Relaxed structures from a DFT study of the Σ61 (954)[-111] symmetric tilt grain boundary in bcc Ta

They can include metastable forms and reference structures, such as a clean host or a free molecule. Learned potentials proposed many of the starting structures, and made any amorphous part.

One form of the boundary (Ta118), relaxed in r2SCAN:
118
Lattice="2.8621 0 0 -0.954 21.075 0 0 0 35.4024" pbc="T T T"
Ta 1.108 10.685 0.176
Ta 1.262 6.048 0.88
Ta 1.213 1.397 0.98
Ta 0.196 17.826 1.008
Ta 0.145 13.163 1.182
Ta 0.302 8.391 2.08
Ta 0.298 3.795 2.322
Ta -0.724 20.219 2.341
Ta 2.087 15.58 2.394
Ta 1.985 10.851 2.726
Ta 2.169 1.515 3.697
Ta 2.224 6.16 3.651
Ta 1.166 17.959 3.709
Ta 1.127 13.327 3.793
Ta 1.361 8.495 4.987
Ta 1.247 3.878 5.063
Ta 0.191 15.696 5.072
Ta 0.222 20.302 5.066
Ta 0.11 10.977 5.201
Ta 0.252 1.543 6.387
Ta 0.337 6.176 6.384
Ta 2.116 13.434 6.366
Ta -0.754 18.002 6.383
Ta 1.453 11.023 7.603
Ta 2.285 3.864 7.816
Ta 1.245 15.692 7.78
Ta 1.269 20.293 7.801
Ta -0.223 8.518 7.93
Ta -0.145 13.325 9.047
Ta -0.171 17.938 9.142
Ta 0.817 1.492 9.163
Ta 0.864 6.141 9.224
Ta 0.605 10.788 10.103
Ta 0.665 15.547 10.511
Ta 1.706 3.753 10.598
Ta 0.694 20.18 10.571
Ta 1.745 8.346 10.822
Ta 1.594 13.109 11.655
Ta 2.634 1.356 11.896
Ta 1.627 17.789 11.862
Ta -0.168 5.996 12.004
Ta -0.278 10.642 12.657
Ta -0.295 15.368 13.136
Ta 0.778 3.593 13.291
Ta -0.249 20.017 13.253
Ta 0.793 8.198 13.571
Ta 0.654 12.957 14.293
Ta 1.691 1.186 14.619
Ta 0.671 17.607 14.58
Ta 1.76 5.832 14.743
Ta 1.69 10.515 15.273
Ta 1.602 15.195 15.83
Ta 2.685 3.422 16.002
Ta 1.658 19.845 15.964
Ta -0.144 8.072 16.258
Ta -0.288 12.825 16.995
Ta 0.734 1.009 17.332
Ta -0.29 17.428 17.298
Ta 0.793 5.66 17.432
Ta 0.8 10.39 17.877
Ta 0.646 15.026 18.582
Ta 1.712 3.248 18.709
Ta 0.695 19.678 18.681
Ta 1.763 7.912 18.884
Ta 1.606 12.684 19.781
Ta 2.632 0.856 20.043
Ta 1.61 17.28 20.024
Ta -0.179 5.495 20.096
Ta -0.077 10.224 20.427
Ta 0.742 3.116 21.41
Ta -0.316 14.915 21.352
Ta -0.261 19.56 21.398
Ta 0.781 7.748 21.495
Ta 0.547 12.58 22.689
Ta 1.686 0.773 22.767
Ta 1.717 5.379 22.773
Ta 0.661 17.197 22.764
Ta 1.798 10.098 22.903
Ta 2.662 3.073 24.085
Ta -0.208 7.641 24.067
Ta 1.572 14.899 24.085
Ta 1.656 19.532 24.088
Ta 0.455 10.051 25.304
Ta 0.639 0.782 25.502
Ta 0.663 5.383 25.481
Ta -0.377 17.211 25.517
Ta 2.131 12.557 25.631
Ta 2.053 7.75 26.748
Ta 2.079 3.137 26.843
Ta 1.044 14.934 26.926
Ta 1.091 19.583 26.864
Ta 1.303 10.287 27.805
Ta 1.243 5.528 28.212
Ta 1.214 0.895 28.272
Ta 0.202 17.322 28.299
Ta 0.163 12.729 28.523
Ta 0.314 7.966 29.356
Ta 0.281 3.286 29.563
Ta -0.726 19.719 29.598
Ta 2.076 15.079 29.705
Ta 2.186 10.433 30.358
Ta 2.203 5.707 30.837
Ta 2.157 1.058 30.954
Ta 1.13 17.482 30.992
Ta 1.115 12.877 31.273
Ta 1.254 8.118 31.994
Ta 1.237 3.468 32.281
Ta 0.217 19.889 32.32
Ta 0.148 15.243 32.445
Ta 0.218 10.56 32.974
Ta 0.306 5.88 33.531
Ta 0.25 1.23 33.665
Ta -0.777 17.653 33.704
Ta 2.052 13.003 33.959
Ta 2.196 8.25 34.696
Ta 2.198 3.647 34.999
Ta 1.174 20.066 35.033
Ta 1.115 15.415 35.134

One form of the boundary (Ta116), relaxed in r2SCAN:
116
Lattice="2.8621 0 0 -0.954 21.075 0 0 0 34.8185" pbc="T T T"
Ta 1.737 10.693 0.533
Ta 1.759 6.156 0.861
Ta 0.707 17.853 0.938
Ta 1.714 1.466 0.956
Ta 0.632 13.096 1.318
Ta 0.802 8.528 2.166
Ta 0.777 3.876 2.269
Ta -0.107 20.257 2.338
Ta -0.108 15.624 2.383
Ta -0.101 10.868 3.47
Ta -0.167 6.259 3.599
Ta 2.528 1.565 3.669
Ta 1.251 18.001 3.662
Ta 1.447 13.346 3.838
Ta 1.718 3.969 4.93
Ta 1.774 8.565 4.918
Ta 2.1 15.755 5.066
Ta -0.753 20.294 5.077
Ta 0.07 13.332 6.242
Ta 1.064 1.606 6.34
Ta 0.864 6.269 6.377
Ta 0.175 18.01 6.373
Ta 1.152 10.857 6.474
Ta 2.294 3.916 7.695
Ta 1.097 15.636 7.654
Ta 1.15 20.29 7.708
Ta 2.234 8.536 7.809
Ta 1.928 13.147 8.718
Ta 0.222 1.497 9.046
Ta -0.807 17.884 9.035
Ta 0.254 6.179 9.172
Ta 0.228 10.731 9.436
Ta 0.096 15.442 10.262
Ta 1.209 3.772 10.412
Ta 0.184 20.151 10.368
Ta 1.206 8.417 10.624
Ta 1.046 12.967 11.302
Ta 2.138 1.344 11.711
Ta 1.093 17.696 11.677
Ta 2.189 6.03 11.867
Ta 2.117 10.593 12.27
Ta 2.011 15.239 12.887
Ta -0.776 19.962 13.032
Ta 0.258 3.601 13.099
Ta 0.267 8.28 13.418
Ta 0.124 12.817 13.984
Ta 0.14 17.509 14.331
Ta 1.178 1.148 14.38
Ta 1.246 5.872 14.551
Ta 1.155 10.498 15.099
Ta 1.073 15.069 15.558
Ta 2.167 3.419 15.747
Ta 1.14 19.782 15.7
Ta 2.197 8.14 16.125
Ta 2.062 12.689 16.759
Ta 2.071 17.338 17
Ta 0.226 0.955 17.057
Ta 0.283 5.688 17.185
Ta 0.171 10.382 17.942
Ta 1.201 3.222 18.347
Ta 0.149 14.919 18.27
Ta 0.194 19.609 18.365
Ta 1.276 7.979 18.727
Ta 1.106 12.547 19.576
Ta 2.015 0.818 19.747
Ta 1.131 17.199 19.679
Ta 2.016 5.451 19.793
Ta 2.009 10.207 20.88
Ta 2.075 14.816 21.008
Ta 0.658 3.074 21.071
Ta -0.62 19.51 21.078
Ta 0.461 7.729 21.247
Ta 0.134 12.51 22.327
Ta 0.19 17.106 22.339
Ta 2.661 0.781 22.486
Ta -0.192 5.32 22.475
Ta 1.838 7.743 23.651
Ta 0.844 19.469 23.749
Ta 1.733 3.065 23.782
Ta 1.044 14.806 23.786
Ta 0.756 10.218 23.884
Ta 0.758 0.785 25.117
Ta 0.811 5.439 25.063
Ta -0.386 17.159 25.105
Ta -0.326 12.539 25.218
Ta -0.02 7.928 26.127
Ta 2.715 3.191 26.444
Ta 1.686 19.578 26.455
Ta 1.654 14.896 26.581
Ta 1.68 10.344 26.845
Ta 1.812 5.633 27.671
Ta 1.724 0.924 27.777
Ta 0.699 17.303 27.821
Ta 0.702 12.658 28.033
Ta 0.862 8.108 28.711
Ta 0.815 3.379 29.087
Ta -0.23 19.731 29.12
Ta -0.281 15.045 29.276
Ta -0.209 10.482 29.679
Ta -0.103 5.836 30.296
Ta 2.684 1.113 30.442
Ta 1.65 17.474 30.508
Ta 1.641 12.795 30.827
Ta 1.784 8.258 31.394
Ta 1.768 3.566 31.74
Ta 0.73 19.927 31.79
Ta 0.662 15.203 31.96
Ta 0.753 10.577 32.508
Ta 0.835 6.006 32.967
Ta 0.768 1.293 33.109
Ta -0.259 17.656 33.156
Ta -0.289 12.935 33.534
Ta -0.154 8.386 34.168
Ta -0.163 3.737 34.409
Ta 1.682 20.12 34.466
Ta 1.625 15.387 34.594

One form of the boundary (Ta116), relaxed in r2SCAN:
116
Lattice="2.8621 0 0 -0.954 21.075 0 0 0 34.8172" pbc="T T T"
Ta 1.33 16.187 0.323
Ta 1.239 11.478 0.45
Ta 1.178 6.762 0.481
Ta 1.169 2.13 0.694
Ta 0.378 18.656 1.371
Ta 0.335 13.936 1.746
Ta 0.253 9.211 1.793
Ta 0.185 4.504 1.921
Ta -0.696 21.022 2.356
Ta -0.584 16.387 2.951
Ta 2.207 11.672 3.109
Ta 2.128 6.939 3.161
Ta 2.105 2.266 3.485
Ta 1.298 18.798 4.068
Ta 1.212 9.396 4.447
Ta 1.29 14.125 4.4
Ta 1.136 4.673 4.616
Ta 1.218 0.043 5.177
Ta 0.35 16.544 5.639
Ta 0.216 7.122 5.813
Ta 0.29 11.844 5.761
Ta 0.178 2.404 6.191
Ta -0.64 18.925 6.849
Ta 2.154 9.58 7.114
Ta -0.645 14.293 7.075
Ta 2.09 4.859 7.25
Ta 2.204 0.166 8.012
Ta 1.177 7.32 8.415
Ta 1.232 12.01 8.388
Ta 1.281 16.698 8.357
Ta 1.094 2.573 8.79
Ta 0.327 19.069 9.651
Ta 0.35 9.735 9.798
Ta 0.401 14.404 9.783
Ta 0.338 5.102 9.859
Ta 0.371 0.344 10.939
Ta 1.721 7.481 11.138
Ta 1.758 12.107 11.13
Ta -0.756 16.788 11.118
Ta 1.91 2.825 11.304
Ta 1.315 19.149 12.394
Ta 2.573 5.232 12.542
Ta -0.276 9.798 12.531
Ta -0.222 14.416 12.549
Ta 0.531 2.807 13.705
Ta 0.654 7.484 13.841
Ta 0.704 12.117 13.849
Ta 0.622 16.812 13.842
Ta 1.615 0.335 13.979
Ta 1.577 5.097 15.129
Ta 1.635 9.747 15.187
Ta 1.687 14.426 15.21
Ta 1.784 19.085 15.279
Ta 2.419 2.598 16.187
Ta -0.318 7.339 16.507
Ta -0.251 12.03 16.538
Ta -0.213 16.714 16.6
Ta 0.707 0.186 16.94
Ta 0.578 4.888 17.731
Ta 0.669 9.597 17.858
Ta 0.73 14.313 17.889
Ta 0.74 18.945 18.103
Ta 1.53 2.419 18.779
Ta 1.573 7.139 19.154
Ta 1.655 11.864 19.202
Ta 1.723 16.571 19.33
Ta 2.604 0.053 19.764
Ta 2.493 4.688 20.36
Ta -0.299 9.403 20.518
Ta -0.22 14.136 20.57
Ta -0.197 18.809 20.894
Ta 0.61 2.277 21.477
Ta 0.618 6.95 21.809
Ta 0.696 11.679 21.855
Ta 0.772 16.402 22.024
Ta 0.69 21.032 22.585
Ta 1.558 4.531 23.048
Ta 1.618 9.231 23.17
Ta 1.692 13.953 23.222
Ta 1.73 18.671 23.599
Ta 2.548 2.15 24.258
Ta 2.553 6.782 24.484
Ta -0.246 11.495 24.523
Ta -0.182 16.216 24.658
Ta -0.296 20.909 25.421
Ta 0.627 4.377 25.766
Ta 0.676 9.065 25.797
Ta 0.731 13.755 25.824
Ta 0.814 18.502 26.198
Ta 1.581 2.006 27.06
Ta 1.507 6.671 27.192
Ta 1.558 11.34 27.206
Ta 1.57 15.973 27.267
Ta 1.537 20.731 28.348
Ta 2.664 4.287 28.527
Ta 0.15 8.968 28.539
Ta 0.187 13.594 28.547
Ta -0.002 18.25 28.713
Ta 0.593 1.926 29.803
Ta 2.184 11.277 29.94
Ta 2.13 6.658 29.958
Ta -0.665 15.843 29.95
Ta 1.377 18.268 31.113
Ta 1.254 13.591 31.25
Ta 1.286 4.263 31.251
Ta 1.204 8.958 31.258
Ta 0.293 20.74 31.387
Ta 0.332 15.978 32.537
Ta 0.221 6.649 32.619
Ta 0.273 11.328 32.596
Ta 0.124 1.99 32.688
Ta -0.511 18.477 33.596
Ta 2.159 9.045 33.947
Ta 2.226 13.736 33.916
Ta 2.121 4.361 34.008
Ta 1.201 20.889 34.348

One form of the boundary (Ta118), relaxed in r2SCAN:
118
Lattice="2.8621 0 0 -0.954 21.075 0 0 0 35.4061" pbc="T T T"
Ta 1.971 10.848 0.076
Ta 2.238 6.152 1.009
Ta 2.273 1.498 1.084
Ta 1.304 17.971 1.102
Ta 1.116 13.319 1.151
Ta 1.37 8.491 2.332
Ta 1.148 3.863 2.449
Ta -0.172 20.301 2.43
Ta 0.07 15.706 2.453
Ta 0.101 10.966 2.553
Ta 0.376 6.215 3.74
Ta 2.116 13.381 3.715
Ta 1.671 1.497 3.879
Ta 0.682 18.041 3.864
Ta 1.433 11.011 4.968
Ta 1.487 15.671 5.128
Ta 2.539 3.879 5.169
Ta 1.648 20.286 5.199
Ta -0.226 8.521 5.301
Ta -0.125 13.31 6.404
Ta -0.265 17.931 6.534
Ta 0.728 1.493 6.557
Ta 0.902 6.158 6.582
Ta 0.609 10.794 7.481
Ta 0.668 15.546 7.843
Ta 1.713 3.761 7.925
Ta 0.692 20.184 7.914
Ta 1.748 8.353 8.196
Ta 1.606 13.116 9.025
Ta 1.623 17.782 9.229
Ta 2.629 1.36 9.262
Ta -0.157 5.997 9.366
Ta -0.269 10.646 10.03
Ta -0.292 15.361 10.499
Ta 0.783 3.603 10.647
Ta -0.261 20.016 10.625
Ta 0.798 8.198 10.942
Ta 0.665 12.961 11.663
Ta 0.662 17.599 11.939
Ta 1.681 1.184 11.984
Ta 1.76 5.826 12.108
Ta 1.697 10.509 12.638
Ta 1.603 15.196 13.202
Ta 1.642 19.836 13.327
Ta 2.678 3.419 13.364
Ta -0.138 8.063 13.627
Ta -0.279 12.827 14.359
Ta 0.729 1.012 14.688
Ta -0.293 17.436 14.665
Ta 0.79 5.646 14.808
Ta 0.811 10.388 15.232
Ta 0.654 15.038 15.954
Ta 0.703 19.674 16.05
Ta 1.713 3.254 16.083
Ta 1.774 7.906 16.255
Ta 1.613 12.683 17.138
Ta 2.643 0.861 17.354
Ta 1.61 17.287 17.393
Ta -0.169 5.502 17.468
Ta -0.062 10.227 17.779
Ta -0.329 14.923 18.712
Ta 0.605 3.104 18.805
Ta -0.365 19.577 18.787
Ta 0.792 7.756 18.854
Ta 0.538 12.584 20.035
Ta 2.08 0.774 20.133
Ta 1.838 5.369 20.156
Ta 0.76 17.212 20.152
Ta 1.807 10.109 20.256
Ta -0.208 7.694 21.418
Ta 1.532 14.86 21.443
Ta 1.226 3.034 21.567
Ta 0.237 19.578 21.582
Ta 0.475 10.064 22.671
Ta 0.421 5.404 22.832
Ta 0.26 0.789 22.902
Ta -0.631 17.196 22.872
Ta 2.135 12.554 23.004
Ta 2.033 7.765 24.107
Ta 2.173 3.144 24.237
Ta 1.006 14.917 24.285
Ta 1.18 19.582 24.26
Ta 1.299 10.281 25.184
Ta 1.24 5.529 25.546
Ta 1.216 0.891 25.617
Ta 0.195 17.314 25.628
Ta 0.16 12.722 25.899
Ta 0.302 7.958 26.728
Ta 0.285 3.293 26.932
Ta -0.721 19.715 26.965
Ta 2.065 15.078 27.069
Ta 2.177 10.429 27.734
Ta 2.2 5.714 28.202
Ta 2.169 1.059 28.328
Ta 1.125 17.472 28.35
Ta 1.11 12.877 28.645
Ta 1.243 8.114 29.366
Ta 1.246 3.476 29.642
Ta 0.227 19.891 29.687
Ta 0.148 15.249 29.811
Ta 0.211 10.566 30.341
Ta 0.305 5.879 30.905
Ta 0.266 1.239 31.03
Ta -0.77 17.656 31.067
Ta 2.046 13.012 31.33
Ta 2.187 8.248 32.062
Ta 2.201 3.639 32.368
Ta 1.179 20.063 32.391
Ta 1.118 15.429 32.511
Ta 1.097 10.687 32.935
Ta 1.254 6.037 33.657
Ta 1.205 1.401 33.753
Ta 0.195 17.821 33.786
Ta 0.134 13.169 33.958
Ta 0.295 8.392 34.841
Ta 0.298 3.788 35.096
Ta -0.735 20.214 35.057
Ta 2.077 15.573 35.171

The cleaved cell (Ta118, net moment 1 μB), relaxed in r2SCAN:
118
Lattice="2.8621 0 0 -0.954 21.075 0 0 0 48.4024" pbc="T T F"
Ta 1.707 15.697 6.414
Ta -0.144 3.839 6.852
Ta -0.184 13.376 7.439
Ta -0.206 17.866 7.683
Ta 0.8 1.513 7.884
Ta 0.823 6.057 8.115
Ta 0.681 10.952 8.503
Ta 0.735 15.526 8.948
Ta 0.742 20.131 9.062
Ta 1.755 3.708 9.358
Ta 1.724 8.432 9.52
Ta 1.68 13.101 10.052
Ta 1.681 17.758 10.357
Ta 2.684 1.271 10.502
Ta -0.155 6.019 10.708
Ta -0.217 10.657 11.086
Ta -0.248 15.329 11.591
Ta -0.211 19.952 11.795
Ta 0.783 3.537 11.968
Ta 0.797 8.255 12.2
Ta 0.702 12.919 12.737
Ta 0.714 17.546 13.074
Ta 1.727 1.095 13.203
Ta 1.768 5.813 13.37
Ta 1.742 10.52 13.772
Ta 1.634 15.136 14.314
Ta 1.686 19.763 14.506
Ta 2.683 3.357 14.616
Ta -0.118 8.078 14.842
Ta -0.246 12.787 15.479
Ta -0.26 17.358 15.813
Ta 0.754 0.927 15.911
Ta 0.806 5.624 16.019
Ta 0.837 10.379 16.407
Ta 0.679 14.969 17.082
Ta 0.718 19.596 17.226
Ta 1.718 3.185 17.282
Ta 1.781 7.893 17.436
Ta 1.636 12.648 18.3
Ta 2.638 0.783 18.603
Ta 1.626 17.212 18.551
Ta -0.175 5.448 18.652
Ta -0.052 10.197 18.955
Ta -0.3 14.863 19.883
Ta -0.254 19.485 19.945
Ta 0.74 3.058 19.968
Ta 0.788 7.715 20.033
Ta 0.554 12.552 21.232
Ta 1.681 0.707 21.313
Ta 1.713 5.333 21.311
Ta 0.666 17.133 21.311
Ta 1.804 10.071 21.414
Ta 2.655 3.021 22.621
Ta -0.211 7.608 22.597
Ta 1.587 14.85 22.644
Ta 1.655 19.461 22.636
Ta 0.479 10.02 23.809
Ta 0.619 0.718 24.035
Ta 0.648 5.348 24.005
Ta -0.377 17.151 24.084
Ta 2.143 12.524 24.213
Ta 2.012 7.747 25.257
Ta 2.04 3.091 25.357
Ta 1.074 19.517 25.414
Ta 1.047 14.895 25.504
Ta 1.256 10.323 26.31
Ta 1.195 5.511 26.711
Ta 1.18 0.838 26.796
Ta 0.209 17.276 26.89
Ta 0.165 12.737 27.127
Ta 0.271 7.997 27.832
Ta 0.235 3.246 28.047
Ta -0.74 19.665 28.158
Ta 2.084 15.061 28.328
Ta 2.164 10.476 28.873
Ta 2.156 5.704 29.29
Ta 2.122 1.006 29.461
Ta 1.134 17.446 29.61
Ta 1.13 12.888 29.906
Ta 1.211 8.17 30.431
Ta 1.191 3.434 30.721
Ta 0.206 19.838 30.89
Ta 0.172 15.229 31.112
Ta 0.225 10.624 31.523
Ta 0.249 5.881 31.922
Ta 0.224 1.193 32.154
Ta -0.769 17.619 32.346
Ta 2.092 13.024 32.653
Ta 2.147 8.324 33.072
Ta 2.144 3.625 33.39
Ta 1.142 20.029 33.592
Ta 1.132 15.404 33.856
Ta 1.148 10.764 34.187
Ta 1.196 6.052 34.598
Ta 1.175 1.393 34.849
Ta 0.197 17.793 35.082
Ta 0.199 13.19 35.37
Ta 0.208 8.48 35.724
Ta 0.225 3.816 36.079
Ta -0.755 20.215 36.282
Ta 2.107 15.587 36.578
Ta 2.11 10.935 36.848
Ta 2.118 6.216 37.292
Ta 2.124 1.597 37.536
Ta 1.155 17.967 37.791
Ta 1.165 13.386 38.068
Ta 1.174 8.674 38.372
Ta 1.169 3.996 38.781
Ta 0.215 20.393 38.908
Ta 0.2 15.763 39.306
Ta 0.229 11.121 39.469
Ta 0.171 6.506 39.879
Ta 0.237 1.663 40.161
Ta -0.733 18.219 40.424
Ta 2.142 13.468 40.711
Ta 2.174 8.951 40.965
Ta 1.177 20.541 41.428
Ta 1.195 11.283 41.988

The cleaved cell (Ta118, net moment 2.7 μB), relaxed in r2SCAN:
118
Lattice="2.8621 0 0 -0.954 21.075 0 0 0 48.4024" pbc="T T F"
Ta 1.667 11.058 6.487
Ta 1.641 15.713 6.814
Ta -0.134 8.732 7.503
Ta -0.139 13.311 7.803
Ta -0.212 17.861 8.111
Ta 0.553 1.443 8.457
Ta 0.735 6.273 8.578
Ta 0.769 10.903 9.012
Ta 0.733 15.511 9.35
Ta 0.734 20.125 9.514
Ta 1.74 3.717 9.669
Ta 1.739 8.431 10.086
Ta 1.689 13.122 10.537
Ta 1.68 17.756 10.78
Ta 2.604 1.298 10.972
Ta -0.181 5.955 11.148
Ta -0.193 10.691 11.647
Ta -0.234 15.349 12.022
Ta -0.243 19.954 12.248
Ta 0.748 3.55 12.383
Ta 0.781 8.232 12.715
Ta 0.723 12.953 13.231
Ta 0.713 17.562 13.509
Ta 1.697 1.12 13.64
Ta 1.754 5.783 13.827
Ta 1.72 10.538 14.302
Ta 1.64 15.164 14.767
Ta 1.67 19.774 14.953
Ta 2.681 3.365 15.06
Ta -0.143 8.067 15.328
Ta -0.245 12.814 15.958
Ta -0.266 17.374 16.265
Ta 0.734 0.939 16.358
Ta 0.785 5.615 16.489
Ta 0.812 10.386 16.901
Ta 0.676 14.988 17.548
Ta 1.711 3.187 17.739
Ta 0.707 19.607 17.672
Ta 1.763 7.89 17.917
Ta 1.622 12.662 18.764
Ta 1.622 17.224 19.01
Ta 2.631 0.785 19.056
Ta -0.186 5.446 19.121
Ta -0.076 10.206 19.439
Ta -0.303 14.871 20.348
Ta 0.734 3.058 20.427
Ta -0.258 19.491 20.402
Ta 0.778 7.718 20.508
Ta 0.557 12.553 21.69
Ta 1.676 0.707 21.771
Ta 1.709 5.332 21.779
Ta 0.665 17.138 21.771
Ta 1.805 10.071 21.9
Ta 2.654 3.018 23.083
Ta -0.212 7.606 23.068
Ta 1.588 14.849 23.105
Ta 1.655 19.46 23.096
Ta 0.481 10.018 24.289
Ta 0.621 0.714 24.498
Ta 0.65 5.343 24.473
Ta -0.374 17.148 24.542
Ta 2.152 12.523 24.677
Ta 2.02 7.742 25.729
Ta 2.043 3.087 25.819
Ta 1.078 19.512 25.873
Ta 1.052 14.889 25.968
Ta 1.273 10.32 26.786
Ta 1.201 5.507 27.178
Ta 1.186 0.832 27.257
Ta 0.209 17.266 27.349
Ta 0.174 12.732 27.601
Ta 0.281 7.996 28.305
Ta 0.241 3.244 28.509
Ta -0.74 19.657 28.613
Ta 2.087 15.052 28.799
Ta 2.178 10.472 29.351
Ta 2.165 5.707 29.756
Ta 2.121 1.001 29.916
Ta 1.134 17.437 30.065
Ta 1.143 12.879 30.388
Ta 1.226 8.176 30.904
Ta 1.191 3.435 31.177
Ta 0.207 19.828 31.338
Ta 0.176 15.218 31.586
Ta 0.246 10.619 32.007
Ta 0.263 5.89 32.39
Ta 0.222 1.179 32.604
Ta -0.769 17.607 32.8
Ta 2.095 13.004 33.138
Ta 2.166 8.337 33.55
Ta 2.134 3.63 33.833
Ta 1.146 20.012 34.041
Ta 1.132 15.394 34.314
Ta 1.178 10.75 34.708
Ta 1.206 6.086 35.058
Ta 1.176 1.374 35.271
Ta 0.209 17.79 35.537
Ta 0.194 13.163 35.856
Ta 0.225 8.514 36.232
Ta 0.239 3.831 36.502
Ta -0.736 20.204 36.748
Ta 2.101 15.584 37.022
Ta 2.111 10.91 37.403
Ta 2.138 6.285 37.737
Ta 2.124 1.569 37.932
Ta 1.167 17.968 38.253
Ta 1.143 13.359 38.503
Ta 1.152 8.687 38.931
Ta 1.186 3.985 39.138
Ta 0.221 20.401 39.396
Ta 0.233 15.765 39.757
Ta 0.211 11.171 40.017
Ta 0.25 6.353 40.351
Ta 0.3 1.741 40.643
Ta -0.732 18.216 40.894
Ta 2.04 13.502 41.023
Ta 2.089 4.165 41.647
Ta 1.131 20.532 41.915
